Relaxed structures: P63/mmc V2AlC(0001) on Fm-3m Ag(111)

1 cell of V2AlC(0001) on 1 of Ag(111), with [1-210] along [10-1]; the film is strained by +0.2% and +0.2% in the plane and −0.1% along its normal. The learned potential PET-MAD placed the film on the substrate, for up to three pairs of terminations. DFT then relaxed up to 6 Å on each side of the interface, with the rest of the substrate held and the rest of the film rigid, and the same atoms of each slab alone.

The strained slab of P63/mmc V2AlC(0001) alone (2 Al, 2 C and 4 V atoms), relaxed in r2SCAN+rVV10:
8
Lattice="2.8869 0 0 -1.4434 2.5001 0 0 0 24" pbc="T T F"
V 1.432 0.842 6.518
C -0.005 1.671 7.554
V 2.883 0.004 8.703
Al 1.435 0.84 10.871
V 2.877 0.008 13.017
C -0.011 1.675 14.146
V 1.434 0.841 15.267
Al 2.876 0.01 17.47

The interface (5 Ag, 2 Al, 2 C and 4 V atoms), relaxed in r2SCAN+rVV10:
13
Lattice="2.8869 0 0 -1.4434 2.5001 0 0 0 35.84" pbc="T T F"
Ag 0.001 1.666 6.695
Ag 1.445 2.496 9.054
Ag 1.443 0.833 11.403
Ag 0.009 1.664 13.738
Ag -1.423 2.485 16.119
Al 0.02 1.65 18.307
V -1.427 2.485 20.421
C 1.463 0.816 21.535
V 0.021 1.649 22.653
Al -1.424 2.483 24.801
V 0.022 1.649 26.951
C 1.464 0.816 28.082
V -1.425 2.481 29.142

The strained slab of P63/mmc V2AlC(0001) alone (2 Al, 2 C and 4 V atoms), relaxed in r2SCAN+rVV10:
8
Lattice="2.8869 0 0 -1.4434 2.5001 0 0 0 24" pbc="T T F"
Al 0.027 1.646 6.601
V -1.429 2.486 8.746
C 1.463 0.816 9.864
V 0.023 1.647 10.982
Al -1.423 2.482 13.128
V 0.023 1.648 15.278
C 1.465 0.814 16.409
V -1.424 2.48 17.468
